Relaxed structures: I23 Bi12GeO20(100) on F-43m GaN(100)

1 cell of Bi12GeO20(100) on 10 of GaN(100), with [001] along [02-1]; the film is strained by −0.6% and −0.6% in the plane and +0.4% along its normal. The learned potential PET-MAD placed the film on the substrate, for up to three pairs of terminations. DFT then relaxed up to 6 Å on each side of the interface, with the rest of the substrate held and the rest of the film rigid, and the same atoms of each slab alone.

The strained slab of I23 Bi12GeO20(100) alone (48 Bi, 4 Ge and 80 O atoms), relaxed in r2SCAN+rVV10:
132
Lattice="-3.1795 9.5386 0 -9.5386 -3.1795 0 0 0 33.6" pbc="T T F"
Bi -5.098 8.585 6.854
O -0.524 0.734 7.161
O -3.353 7.447 7.165
Bi -6.923 5.114 7.375
Bi -5.458 -1.318 7.547
Bi -11.249 5.993 7.621
O -4.865 4.65 7.928
O -6.447 7.086 7.853
O -7.553 -1.241 8.043
O -2.864 2.756 7.981
O -8.909 6.215 8.046
Bi -2.605 5.69 8.191
O -9.981 0.67 8.265
O -10.469 3.919 8.631
O -2.502 -0.096 8.681
Bi -8.081 0.89 8.896
Bi -1.201 1.85 8.865
Bi -4.707 2.714 8.863
O -7.198 4.112 9.183
O -5.327 -0.519 9.441
O -11.93 6.162 9.652
O -3.512 6.561 9.94
Bi -9.105 4.274 10.282
Bi -3.423 -0.706 10.524
O -4.277 3.829 10.621
O -8.226 -0.28 10.672
O -8.948 2.232 10.686
Ge -2.966 8.053 10.727
O -3.391 1.338 10.83
Bi -6.86 -1.864 10.899
Bi -5.567 5.474 10.919
O -4.295 8.721 11.649
O -11.207 4.376 11.793
O -5.576 -0.584 12.079
O -6.849 4.182 12.076
Bi -7.929 1.393 12.521
Bi -0.737 1.713 12.474
Bi -4.5 2.204 12.521
Bi -2.159 5.066 12.473
O -8.149 -2.068 12.681
O -4.284 5.665 12.682
O -9.04 6.031 13.197
O -6.572 7.104 13.196
O -9.675 0.517 13.262
O -2.755 3.081 13.264
O -3.719 0.552 13.786
O -8.712 3.045 13.785
Bi -10.956 5.676 13.939
Bi -4.655 7.458 13.941
Bi -5.068 -1.208 13.994
Bi -7.363 4.806 13.994
O -0.748 0.938 14.418
O -2.145 5.842 14.417
O -6.845 0.502 14.744
O -5.583 3.095 14.744
Bi -2.614 1.153 15.617
Bi -9.817 2.444 15.617
O -5.03 6.079 15.645
O -10.581 7.056 15.647
Ge -6.215 1.798 15.771
Bi -8.714 -0.885 15.926
O -9.733 4.511 15.899
Bi -3.718 4.481 15.927
O -5.876 8.625 15.899
O -4.914 1.175 16.799
O -7.515 2.422 16.798
O -0.523 1.004 17.133
O -2.37 5.774 17.133
Bi -5.338 -1.293 17.552
Bi -7.096 4.893 17.553
Bi -10.86 5.383 17.6
Bi -4.75 7.752 17.6
O -7.463 -0.694 17.761
O -4.97 4.291 17.761
O -9.751 0.745 18.276
O -2.681 2.851 18.276
O -9.114 6.261 18.343
O -6.496 6.876 18.341
O -2.353 -0.135 18.864
O -10.078 3.731 18.866
Bi -7.835 1.099 19.02
Bi -4.597 2.497 19.019
Bi -1.004 1.626 19.073
Bi -1.889 5.151 19.073
O -5.324 -0.517 19.496
O -7.107 4.117 19.497
O -11.942 6.274 19.823
O -3.666 6.861 19.823
Bi -3.458 -0.736 20.696
O -8.209 -0.28 20.725
O -4.222 3.876 20.726
Bi -8.973 4.333 20.697
Ge -3.035 8.158 20.85
Bi -6.897 -1.878 21.007
O -3.374 1.331 20.978
O -9.056 2.266 20.978
Bi -5.534 5.474 21.006
O -11.283 4.269 21.841
O -4.324 8.867 21.843
O -5.591 -0.589 22.258
O -6.838 4.187 22.26
O -8.282 -2.294 22.632
Bi -0.742 1.538 22.606
Bi -2.151 5.241 22.605
O -4.15 5.896 22.63
Bi -7.869 1.417 22.658
Bi -4.562 2.179 22.657
O -9.034 6.08 23.334
O -6.573 7.056 23.331
O -9.382 0.226 23.587
O -3.054 3.377 23.587
O -3.674 0.63 23.936
O -8.754 2.97 23.935
Bi -5.086 -1.294 24.212
Bi -7.341 4.892 24.213
Bi -10.884 5.654 24.256
Bi -4.721 7.482 24.254
O -0.725 1.042 24.666
O -2.159 5.737 24.666
O -6.968 0.59 24.835
O -5.461 3.006 24.835
O -7.357 -2.099 25.346
O -5.071 5.698 25.346
Bi -8.781 -0.654 25.525
Bi -3.645 4.252 25.526
O -9.556 4.777 25.85
O -6.058 8.354 25.84
Bi -2.884 0.836 25.918
Ge -6.214 1.797 25.913
Bi -9.541 2.756 25.916
O -4.907 1.026 26.752
O -7.52 2.564 26.754

The interface (48 Bi, 90 Ga, 4 Ge, 90 N and 80 O atoms), relaxed in r2SCAN+rVV10:
312
Lattice="-3.1795 9.5386 0 -9.5386 -3.1795 0 0 0 53.76" pbc="T T F"
Ga -7.947 -1.59 6.537
Ga -11.127 1.589 6.537
Ga -4.768 1.589 6.537
Ga -7.947 4.769 6.537
Ga -4.768 7.948 6.537
N -9.617 -1.588 7.098
N -6.281 -1.588 7.104
N -9.461 1.591 7.104
N -6.438 1.592 7.098
N -3.102 1.591 7.104
N -9.617 4.771 7.098
N -6.281 4.771 7.104
N -3.258 4.771 7.098
N -6.438 7.951 7.098
N -3.102 7.95 7.104
Ga -9.537 0 8.231
Ga -6.36 0.003 8.231
Ga -3.178 0.001 8.231
Ga -0.001 0.003 8.231
Ga -9.539 3.183 8.231
Ga -6.358 3.18 8.231
Ga -3.18 3.183 8.231
Ga -9.537 6.36 8.231
Ga -6.36 6.362 8.231
Ga -3.178 6.359 8.231
N -7.949 0.005 9.36
N -4.769 -0.003 9.359
N -1.59 0.005 9.36
N -11.128 3.185 9.36
N -7.949 3.177 9.359
N -4.769 3.185 9.36
N -1.589 3.177 9.359
N -11.128 6.356 9.359
N -7.949 6.364 9.36
N -4.769 6.356 9.359
Ga -7.948 -1.589 10.48
Ga -4.769 -1.589 10.481
Ga -7.948 1.591 10.481
Ga -4.769 1.591 10.48
Ga -1.589 1.591 10.481
Ga -11.128 4.77 10.481
Ga -7.948 4.771 10.48
Ga -4.769 4.77 10.481
Ga -1.589 4.771 10.48
Ga -4.769 7.95 10.48
N -9.539 -1.59 11.6
N -6.359 -1.59 11.6
N -9.539 1.59 11.6
N -6.359 1.59 11.6
N -3.18 1.59 11.6
N -9.539 4.769 11.6
N -6.359 4.769 11.6
N -3.18 4.769 11.6
N -6.359 7.949 11.6
N -3.18 7.949 11.6
Ga -9.539 0 12.724
Ga -6.359 0 12.724
Ga -3.18 0 12.724
Ga 0 0 12.724
Ga -9.539 3.18 12.724
Ga -6.359 3.18 12.724
Ga -3.18 3.18 12.724
Ga -9.539 6.359 12.724
Ga -6.359 6.359 12.724
Ga -3.179 6.359 12.724
N -7.949 0 13.848
N -4.769 0 13.848
N -1.59 0 13.848
N -11.128 3.179 13.848
N -7.949 3.179 13.848
N -4.769 3.179 13.848
N -1.59 3.179 13.848
N -11.128 6.359 13.848
N -7.949 6.359 13.848
N -4.769 6.359 13.848
Ga -7.949 -1.59 14.972
Ga -4.769 -1.59 14.972
Ga -7.949 1.59 14.972
Ga -4.769 1.59 14.972
Ga -1.59 1.59 14.972
Ga -11.128 4.769 14.972
Ga -7.949 4.769 14.972
Ga -4.769 4.769 14.972
Ga -1.59 4.769 14.972
Ga -4.769 7.949 14.972
N -9.539 -1.59 16.096
N -6.359 -1.59 16.096
N -9.539 1.59 16.096
N -6.359 1.59 16.096
N -3.18 1.59 16.096
N -9.539 4.769 16.096
N -6.359 4.769 16.096
N -3.18 4.769 16.096
N -6.359 7.949 16.096
N -3.18 7.949 16.096
Ga -9.539 0 17.221
Ga -6.359 0 17.221
Ga -3.18 0 17.221
Ga 0 0 17.221
Ga -9.539 3.18 17.221
Ga -6.359 3.18 17.221
Ga -3.18 3.18 17.221
Ga -9.539 6.359 17.221
Ga -6.359 6.359 17.221
Ga -3.179 6.359 17.221
N -7.949 0 18.345
N -4.769 0 18.345
N -1.59 0 18.345
N -11.128 3.179 18.345
N -7.949 3.179 18.345
N -4.769 3.179 18.345
N -1.59 3.179 18.345
N -11.128 6.359 18.345
N -7.949 6.359 18.345
N -4.769 6.359 18.345
Ga -7.949 -1.59 19.469
Ga -4.769 -1.59 19.469
Ga -7.949 1.59 19.469
Ga -4.769 1.59 19.469
Ga -1.59 1.59 19.469
Ga -11.128 4.769 19.469
Ga -7.949 4.769 19.469
Ga -4.769 4.769 19.469
Ga -1.59 4.769 19.469
Ga -4.769 7.949 19.469
N -9.534 -1.582 20.595
N -6.364 -1.581 20.586
N -9.543 1.583 20.594
N -6.359 1.588 20.588
N -3.179 1.592 20.588
N -9.546 4.766 20.59
N -6.358 4.765 20.588
N -3.175 4.76 20.586
N -6.36 7.953 20.588
N -3.172 7.951 20.59
Ga -9.538 0.001 21.725
Ga -6.363 0.003 21.711
Ga -3.173 0.004 21.706
Ga -9.559 3.175 21.712
Ga -6.364 3.176 21.706
Ga -3.175 3.177 21.712
Ga -12.697 6.363 21.711
Ga -9.556 6.364 21.7
Ga -6.358 6.358 21.704
Ga -3.161 6.353 21.7
N -4.775 0.017 22.839
N -1.576 0.004 22.799
N -7.961 3.174 22.8
N -4.762 3.163 22.841
N -4.745 6.333 22.787
N -7.972 6.382 22.786
N -7.935 -0.002 22.858
N -11.139 3.179 22.863
N -1.602 3.183 22.857
N -11.117 6.359 22.862
Ga -8.002 1.622 23.941
Ga -4.767 1.59 23.947
Ga -1.533 1.559 23.938
Ga -7.999 4.79 23.909
Ga -4.833 4.786 23.937
Ga -7.881 7.933 23.93
Ga -4.718 7.925 23.908
Ga -7.951 -1.599 23.985
Ga -11.127 1.599 23.988
Ga -11.129 4.769 24.035
N -6.431 4.86 24.945
N -6.288 7.856 24.944
N -9.538 -1.642 25.081
N -9.537 1.642 25.081
N -6.392 1.608 25.144
N -3.143 1.571 25.135
N -9.514 4.739 25.101
N -3.205 7.976 25.1
N -6.277 -1.528 25.165
N -3.258 4.706 25.175
Ga -3.083 -0.167 25.881
Ga -9.535 -0.001 25.92
Ga -6.438 3.348 25.889
Ga -9.464 6.308 25.993
Ga -3.247 6.411 26.001
Bi -6.264 0.047 26.795
Bi -3.25 3.12 26.802
O -8.327 -0.406 27.345
O -10.724 0.423 27.355
O -5.515 3.456 27.44
O -3.969 -0.245 27.452
Bi -9.883 2.419 27.631
O -2.418 6.202 27.626
O -10.249 6.54 27.635
Bi -9.154 -2.406 27.656
O -7.647 5.84 28.528
O -5.005 6.891 28.518
O -1.836 0.313 29.11
O -7.636 2.88 29.097
Bi -6.102 4.374 29.236
Bi -6.556 8.36 29.235
Bi -9.413 5.441 29.469
Bi -3.243 7.288 29.469
O -8.697 -2.251 29.772
O -10.323 2.279 29.766
O -5.283 0.196 30.244
O -4.182 2.99 30.242
Bi -1.021 0.971 30.996
Bi -8.459 2.218 30.977
O -3.575 5.834 30.977
O -9.081 6.893 30.977
Ge -4.735 1.595 31.163
Bi -7.169 -1 31.288
Bi -2.302 4.191 31.283
O -8.283 4.295 31.309
O -4.367 8.43 31.315
O -3.398 1.017 32.192
O -6.071 2.17 32.191
O -8.544 -2.35 32.509
O -10.462 2.358 32.509
Bi -5.613 4.687 32.933
Bi -7.035 8.04 32.932
Bi -9.377 5.178 32.98
Bi -3.268 7.547 32.98
O -5.981 -0.9 33.141
O -3.487 4.085 33.141
O -8.269 0.539 33.656
O -1.199 2.645 33.656
O -7.632 6.055 33.723
O -5.013 6.671 33.721
O -8.596 3.526 34.245
O -4.051 9.198 34.244
Bi -6.353 0.894 34.4
Bi -3.115 2.291 34.399
Bi -9.06 -1.759 34.453
Bi -9.945 1.766 34.453
O -3.842 -0.723 34.876
O -5.624 3.911 34.877
O -11.722 3.476 35.203
O -10.46 6.069 35.203
O -6.727 -0.486 36.105
O -2.739 3.67 36.106
Bi -7.491 4.127 36.077
Bi -5.155 8.597 36.076
Ge -11.092 4.772 36.23
O -1.891 1.126 36.358
O -7.573 2.061 36.358
Bi -4.052 5.268 36.385
Bi -8.594 7.455 36.387
O -9.791 4.149 37.258
O -12.392 5.396 37.257
O -4.067 -0.791 37.592
O -5.399 3.978 37.592
Bi -8.793 -1.672 38.012
Bi -10.215 1.681 38.012
Bi -6.447 1.187 38.059
Bi -3.018 1.998 38.059
O -2.802 5.459 38.22
O -9.846 7.265 38.22
O -7.558 5.825 38.736
O -5.089 6.898 38.735
O -8.193 0.311 38.801
O -1.273 2.875 38.802
O -2.237 0.346 39.325
O -7.23 2.839 39.323
Bi -5.881 4.6 39.532
Bi -9.474 5.47 39.478
Bi -3.173 7.253 39.479
Bi -6.765 8.125 39.533
O -8.804 -2.448 39.956
O -10.201 2.457 39.955
O -5.363 0.296 40.282
O -4.101 2.889 40.283
Bi -1.131 0.947 41.156
Bi -8.334 2.238 41.155
O -3.548 5.873 41.184
O -9.098 6.85 41.185
Ge -4.732 1.593 41.309
O -8.25 4.305 41.437
O -4.394 8.42 41.437
Bi -7.232 -1.091 41.465
Bi -2.235 4.276 41.466
O -3.442 0.884 42.3
O -6.021 2.302 42.303
O -8.536 -2.378 42.719
O -10.467 2.385 42.717
O -5.847 -0.669 43.089
O -3.62 3.86 43.092
Bi -5.619 4.512 43.065
Bi -9.438 5.153 43.117
Bi -3.207 7.57 43.117
Bi -7.028 8.214 43.064
O -8.27 0.491 43.791
O -1.192 2.695 43.793
O -7.931 6.351 44.046
O -4.72 6.379 44.046
O -8.55 3.604 44.395
O -4.092 9.123 44.394
Bi -9.038 -1.673 44.672
Bi -6.419 0.918 44.713
Bi -9.963 1.68 44.672
Bi -3.043 2.269 44.715
O -3.857 -0.828 45.125
O -5.601 4.016 45.125
O -10.338 5.98 45.294
O -2.306 6.743 45.294
O -6.769 -0.867 45.806
O -2.695 4.054 45.805
Bi -4.119 5.499 45.984
Bi -8.522 7.226 45.985
O -1.715 1.392 46.309
O -7.755 1.789 46.299
Bi -7.761 3.81 46.377
Ge -11.091 4.77 46.372
Bi -4.88 8.91 46.375
O -9.784 4 47.211
O -12.396 5.538 47.213

The interface (48 Bi, 90 Ga, 4 Ge, 90 N and 80 O atoms), relaxed in r2SCAN+rVV10:
312
Lattice="-3.1795 9.5386 0 -9.5386 -3.1795 0 0 0 53.76" pbc="T T F"
Ga -7.947 -1.59 6.716
Ga -11.127 1.589 6.716
Ga -4.768 1.589 6.716
Ga -7.947 4.769 6.716
Ga -4.768 7.948 6.716
N -9.617 -1.588 7.278
N -6.281 -1.588 7.284
N -9.461 1.591 7.284
N -6.438 1.592 7.278
N -3.102 1.591 7.284
N -9.617 4.771 7.278
N -6.281 4.771 7.284
N -3.258 4.771 7.278
N -6.438 7.951 7.278
N -3.102 7.95 7.284
Ga -9.537 0 8.411
Ga -6.36 0.003 8.411
Ga -3.178 0.001 8.411
Ga -0.001 0.003 8.411
Ga -9.539 3.183 8.411
Ga -6.358 3.18 8.411
Ga -3.18 3.183 8.411
Ga -9.537 6.36 8.411
Ga -6.36 6.362 8.411
Ga -3.178 6.359 8.411
N -7.949 0.005 9.54
N -4.769 -0.003 9.539
N -1.59 0.005 9.54
N -11.128 3.185 9.54
N -7.949 3.177 9.539
N -4.769 3.185 9.54
N -1.589 3.177 9.539
N -11.128 6.356 9.539
N -7.949 6.364 9.54
N -4.769 6.356 9.539
Ga -7.948 -1.589 10.66
Ga -4.769 -1.589 10.661
Ga -7.948 1.591 10.661
Ga -4.769 1.591 10.66
Ga -1.589 1.591 10.661
Ga -11.128 4.77 10.661
Ga -7.948 4.771 10.66
Ga -4.769 4.77 10.661
Ga -1.589 4.771 10.66
Ga -4.769 7.95 10.66
N -9.539 -1.59 11.779
N -6.359 -1.59 11.779
N -9.539 1.59 11.779
N -6.359 1.59 11.779
N -3.18 1.59 11.779
N -9.539 4.769 11.779
N -6.359 4.769 11.779
N -3.18 4.769 11.779
N -6.359 7.949 11.779
N -3.18 7.949 11.779
Ga -9.539 0 12.904
Ga -6.359 0 12.904
Ga -3.18 0 12.904
Ga 0 0 12.904
Ga -9.539 3.18 12.904
Ga -6.359 3.18 12.904
Ga -3.18 3.18 12.904
Ga -9.539 6.359 12.904
Ga -6.359 6.359 12.904
Ga -3.179 6.359 12.904
N -7.949 0 14.028
N -4.769 0 14.028
N -1.59 0 14.028
N -11.128 3.179 14.028
N -7.949 3.179 14.028
N -4.769 3.179 14.028
N -1.59 3.179 14.028
N -11.128 6.359 14.028
N -7.949 6.359 14.028
N -4.769 6.359 14.028
Ga -7.949 -1.59 15.152
Ga -4.769 -1.59 15.152
Ga -7.949 1.59 15.152
Ga -4.769 1.59 15.152
Ga -1.59 1.59 15.152
Ga -11.128 4.769 15.152
Ga -7.949 4.769 15.152
Ga -4.769 4.769 15.152
Ga -1.59 4.769 15.152
Ga -4.769 7.949 15.152
N -9.539 -1.59 16.276
N -6.359 -1.59 16.276
N -9.539 1.59 16.276
N -6.359 1.59 16.276
N -3.18 1.59 16.276
N -9.539 4.769 16.276
N -6.359 4.769 16.276
N -3.18 4.769 16.276
N -6.359 7.949 16.276
N -3.18 7.949 16.276
Ga -9.539 0 17.4
Ga -6.359 0 17.4
Ga -3.18 0 17.4
Ga 0 0 17.4
Ga -9.539 3.18 17.4
Ga -6.359 3.18 17.4
Ga -3.18 3.18 17.4
Ga -9.539 6.359 17.4
Ga -6.359 6.359 17.4
Ga -3.179 6.359 17.4
N -7.949 0 18.524
N -4.769 0 18.524
N -1.59 0 18.524
N -11.128 3.179 18.524
N -7.949 3.179 18.524
N -4.769 3.179 18.524
N -1.59 3.179 18.524
N -11.128 6.359 18.524
N -7.949 6.359 18.524
N -4.769 6.359 18.524
Ga -7.949 -1.59 19.648
Ga -4.769 -1.59 19.648
Ga -7.949 1.59 19.648
Ga -4.769 1.59 19.648
Ga -1.59 1.59 19.648
Ga -11.128 4.769 19.648
Ga -7.949 4.769 19.648
Ga -4.769 4.769 19.648
Ga -1.59 4.769 19.648
Ga -4.769 7.949 19.648
N -9.537 -1.587 20.763
N -6.355 -1.596 20.769
N -9.539 1.606 20.774
N -6.363 1.596 20.769
N -3.182 1.586 20.763
N -9.538 4.77 20.763
N -6.359 4.768 20.763
N -3.179 4.778 20.772
N -6.359 7.932 20.774
N -3.18 7.939 20.772
Ga -9.518 0.005 21.88
Ga -6.359 0 21.89
Ga -3.2 -0.006 21.881
Ga -9.535 3.198 21.899
Ga -6.379 3.187 21.889
Ga -3.2 3.176 21.873
Ga -6.363 6.34 21.9
Ga -12.698 6.362 21.873
Ga -9.518 6.351 21.889
Ga -3.179 6.358 21.903
N -7.947 0.009 23
N -4.771 -0.011 23.001
N -1.584 -0.007 22.963
N -11.119 3.223 23.049
N -7.963 3.222 23.038
N -4.785 3.168 22.988
N -1.596 3.185 22.963
N -7.935 6.316 23.038
N -4.778 6.313 23.049
N -11.112 6.368 22.987
Ga -4.855 -1.596 24.119
Ga -7.863 1.595 24.117
Ga -1.589 1.59 24.096
Ga -1.615 4.745 24.059
Ga -4.744 7.971 24.058
Ga -7.915 -1.59 24.168
Ga -4.802 1.587 24.17
Ga -4.8 4.665 24.165
Ga -7.949 4.769 24.224
Ga -11.097 4.872 24.164
N -9.538 -1.649 25.172
N -6.354 -1.595 25.227
N -9.529 1.636 25.208
N -6.365 1.593 25.227
N -3.179 1.648 25.174
N -6.368 7.901 25.209
N -3.174 4.655 25.275
N -3.184 8.062 25.274
N -6.361 4.683 25.424
N -9.536 4.853 25.424
Ga -3.18 6.359 25.76
Ga -9.62 -0.053 25.975
Ga -3.088 0.052 25.975
Ga -6.455 2.945 26.445
Ga -9.443 6.591 26.445
Bi -9.873 3.143 26.778
Bi -6.025 6.393 26.78
O -10.468 -0.035 27.57
O -2.212 0.025 27.555
O -8.006 2.986 27.589
O -7.893 6.547 27.589
Ge -1.58 1.586 28.065
O -5.519 2.812 28.06
O -10.381 6.723 28.059
Bi -3.943 4.107 28.631
Bi -11.952 5.423 28.638
O -2.806 2.189 29.137
O -0.374 0.983 29.162
O -10.305 4.133 29.418
O -5.59 5.395 29.418
Bi -8.022 -0.827 29.836
Bi -4.693 0.818 29.835
Bi -7.221 3.21 29.919
Bi -8.683 6.322 29.925
O -5.997 -1.254 30.424
O -6.714 1.253 30.421
O -4.568 3.064 30.532
O -2.58 5.015 30.525
O -11.316 6.47 30.533
O -3.774 7.697 30.529
O -9.029 2.341 31.224
O -6.864 7.187 31.227
Bi -10.826 3.486 31.326
Bi -5.068 6.038 31.326
Bi -0.733 0.043 31.427
Bi -2.447 3.127 31.418
O -8.787 -0.707 31.823
O -3.921 0.697 31.82
O -6.649 4.143 32.173
O -9.24 5.385 32.175
Bi -4.119 -1.172 33.046
Bi -8.589 1.163 33.047
O -3.663 3.579 33.075
O -12.225 5.951 33.076
Ge -7.944 4.765 33.2
O -10.655 1.246 33.328
O -5.231 8.282 33.328
Bi -7.448 -2.275 33.356
Bi -5.261 2.267 33.357
O -8.567 3.464 34.228
O -7.32 6.065 34.227
O -8.738 -0.928 34.562
O -3.968 0.92 34.562
Bi -1.179 -0.129 35.029
Bi -1.99 3.299 35.029
Bi -11.035 3.888 34.982
Bi -4.849 5.645 34.983
O -5.451 3.519 35.19
O -10.436 6.013 35.191
O -5.818 -1.238 35.705
O -6.891 1.231 35.706
O -2.866 5.045 35.771
O -3.481 7.664 35.772
O -2.831 -0.911 36.295
O -9.877 0.903 36.294
Bi -7.245 3.147 36.448
Bi -8.643 6.385 36.449
Bi -8.116 -0.446 36.503
Bi -4.591 0.438 36.503
O -10.259 3.874 36.925
O -5.625 5.656 36.926
O -9.826 -2.226 37.253
O -2.881 2.215 37.252
Bi -10.478 2.007 38.125
Bi -5.409 7.522 38.126
O -5.866 2.771 38.155
O -10.022 6.759 38.154
Ge -1.584 1.585 38.279
O -8.411 1.923 38.407
Bi -4.268 4.084 38.435
Bi -11.62 5.447 38.436
O -7.476 7.605 38.407
O -2.208 0.284 39.307
O -0.961 2.885 39.306
O -10.327 4.099 39.641
O -5.558 5.431 39.641
Bi -8.028 -0.714 40.062
Bi -4.676 0.708 40.061
Bi -7.538 3.05 40.109
Bi -8.349 6.479 40.109
O -8.631 -2.84 40.269
O -4.077 2.834 40.27
O -6.045 -1.314 40.85
O -2.638 5.121 40.784
O -3.711 7.59 40.785
O -6.661 1.305 40.851
O -9.19 2.269 41.374
O -6.697 7.262 41.373
Bi -0.886 -0.033 41.527
Bi -2.284 3.205 41.528
Bi -10.95 3.618 41.582
Bi -4.936 5.913 41.582
O -8.856 -0.679 41.963
O -3.851 0.671 41.963
O -6.637 4.231 42.409
O -9.247 5.297 42.406
Bi -4.11 -1.097 43.189
Bi -8.596 1.088 43.188
O -3.653 3.607 43.201
O -12.234 5.923 43.2
Ge -7.944 4.765 43.445
Bi -7.429 -2.367 43.495
O -10.681 1.24 43.464
Bi -5.277 2.361 43.498
O -5.203 8.29 43.461
O -8.355 3.434 44.543
O -7.533 6.092 44.545
O -8.744 -0.981 44.626
O -3.96 0.975 44.63
Bi -1.249 -0.295 45.225
Bi -1.917 3.466 45.227
O -5.521 3.515 45.3
O -10.369 6.022 45.298
Bi -10.897 3.871 45.493
Bi -4.99 5.666 45.501
O -5.866 -1.176 45.825
O -6.83 1.165 45.844
O -2.965 5.033 46.052
O -3.379 7.679 46.055
O -9.71 1.082 46.188
O -6.168 8.444 46.193
Bi -8.133 -0.332 46.495
Bi -4.57 0.318 46.496
Bi -7.36 3.211 46.563
Bi -8.528 6.318 46.563
O -9.458 4.263 47.009
O -6.433 5.273 47.012

The strained slab of I23 Bi12GeO20(100) alone (48 Bi, 4 Ge and 80 O atoms), relaxed in r2SCAN+rVV10:
132
Lattice="-3.1795 9.5386 0 -9.5386 -3.1795 0 0 0 33.6" pbc="T T F"
O -9.716 -2.174 6.962
O -2.983 2.155 6.961
Ge -1.581 1.58 7.8
Bi -4.357 3.654 7.79
Bi -11.522 5.864 7.789
O -5.975 2.451 7.86
O -9.904 7.068 7.861
Bi -10.69 1.925 8.179
Bi -5.189 7.592 8.18
O -8.684 1.665 8.335
O -7.196 7.851 8.335
O -2.096 0.249 8.878
O -1.065 2.909 8.879
O -10.385 3.99 9.038
O -5.495 5.527 9.04
Bi -7.469 2.998 9.439
Bi -8.412 6.519 9.44
Bi -7.969 -0.64 9.494
Bi -4.731 0.619 9.493
O -4.042 2.912 9.767
O -11.838 6.604 9.767
O -2.226 5.053 10.101
O -4.117 7.644 10.102
O -5.995 -1.284 10.367
O -6.705 1.263 10.366
Bi -0.895 0.022 11.047
Bi -2.268 3.138 11.047
O -9.096 2.492 11.057
Bi -10.802 3.723 11.093
Bi -5.079 5.795 11.095
O -6.786 7.026 11.058
O -8.832 -0.673 11.441
O -3.867 0.652 11.44
O -6.595 4.169 11.848
O -9.287 5.348 11.848
Bi -4.116 -1.177 12.69
Bi -8.586 1.158 12.691
O -3.66 3.574 12.719
O -12.222 5.946 12.72
Ge -7.941 4.759 12.844
Bi -7.445 -2.28 13
O -10.652 1.241 12.973
Bi -5.258 2.262 13.001
O -5.228 8.277 12.972
O -8.564 3.459 13.872
O -7.317 6.06 13.871
O -8.735 -0.933 14.206
O -3.965 0.914 14.206
Bi -11.032 3.882 14.626
Bi -4.846 5.64 14.627
Bi -1.176 -0.135 14.674
Bi -1.987 3.294 14.674
O -5.448 3.514 14.834
O -10.433 6.008 14.835
O -5.815 -1.243 15.349
O -6.888 1.225 15.35
O -2.863 5.04 15.415
O -3.478 7.659 15.416
O -2.828 -0.916 15.939
O -9.874 0.898 15.938
Bi -8.113 -0.452 16.147
Bi -4.588 0.433 16.147
Bi -7.242 3.142 16.092
Bi -8.64 6.379 16.093
O -10.256 3.868 16.57
O -5.622 5.651 16.571
O -9.824 -2.231 16.897
O -2.878 2.21 16.896
Bi -10.475 2.002 17.769
O -5.863 2.766 17.799
O -10.019 6.754 17.798
Bi -5.406 7.517 17.77
Ge -1.582 1.58 17.923
O -8.408 1.918 18.051
Bi -4.265 4.079 18.079
Bi -11.617 5.441 18.08
O -7.473 7.6 18.052
O -10.497 -0.299 18.951
O -2.205 0.279 18.951
O -10.324 4.094 19.285
O -5.555 5.426 19.285
Bi -8.026 -0.719 19.706
Bi -4.673 0.703 19.705
Bi -7.535 3.045 19.753
Bi -8.346 6.474 19.753
O -8.628 -2.845 19.913
O -4.074 2.828 19.914
O -2.635 5.116 20.428
O -3.708 7.584 20.429
O -6.042 -1.319 20.494
O -6.658 1.3 20.496
O -9.187 2.264 21.018
O -6.694 7.257 21.017
Bi -0.883 -0.038 21.172
Bi -2.281 3.2 21.173
Bi -10.947 3.613 21.226
Bi -4.934 5.908 21.226
O -8.853 -0.684 21.608
O -3.848 0.666 21.608
O -6.634 4.226 22.053
O -9.244 5.292 22.05
Bi -4.107 -1.102 22.833
Bi -8.593 1.083 22.833
O -3.65 3.602 22.845
O -12.231 5.918 22.844
Bi -7.426 -2.372 23.14
O -10.678 1.235 23.108
Bi -5.274 2.356 23.142
Ge -7.941 4.76 23.089
O -5.2 8.285 23.105
O -8.352 3.429 24.188
O -7.53 6.087 24.189
O -8.741 -0.986 24.27
O -3.957 0.97 24.274
Bi -1.246 -0.3 24.87
O -5.518 3.51 24.944
Bi -1.914 3.461 24.872
O -10.366 6.017 24.942
Bi -10.894 3.866 25.138
Bi -4.987 5.661 25.145
O -5.863 -1.181 25.469
O -6.827 1.16 25.488
O -2.962 5.028 25.696
O -3.376 7.674 25.699
O -9.707 1.077 25.832
O -6.165 8.439 25.837
Bi -8.131 -0.338 26.139
Bi -4.567 0.313 26.14
Bi -7.357 3.206 26.208
Bi -8.525 6.313 26.207
O -9.455 4.258 26.654
O -6.43 5.267 26.656
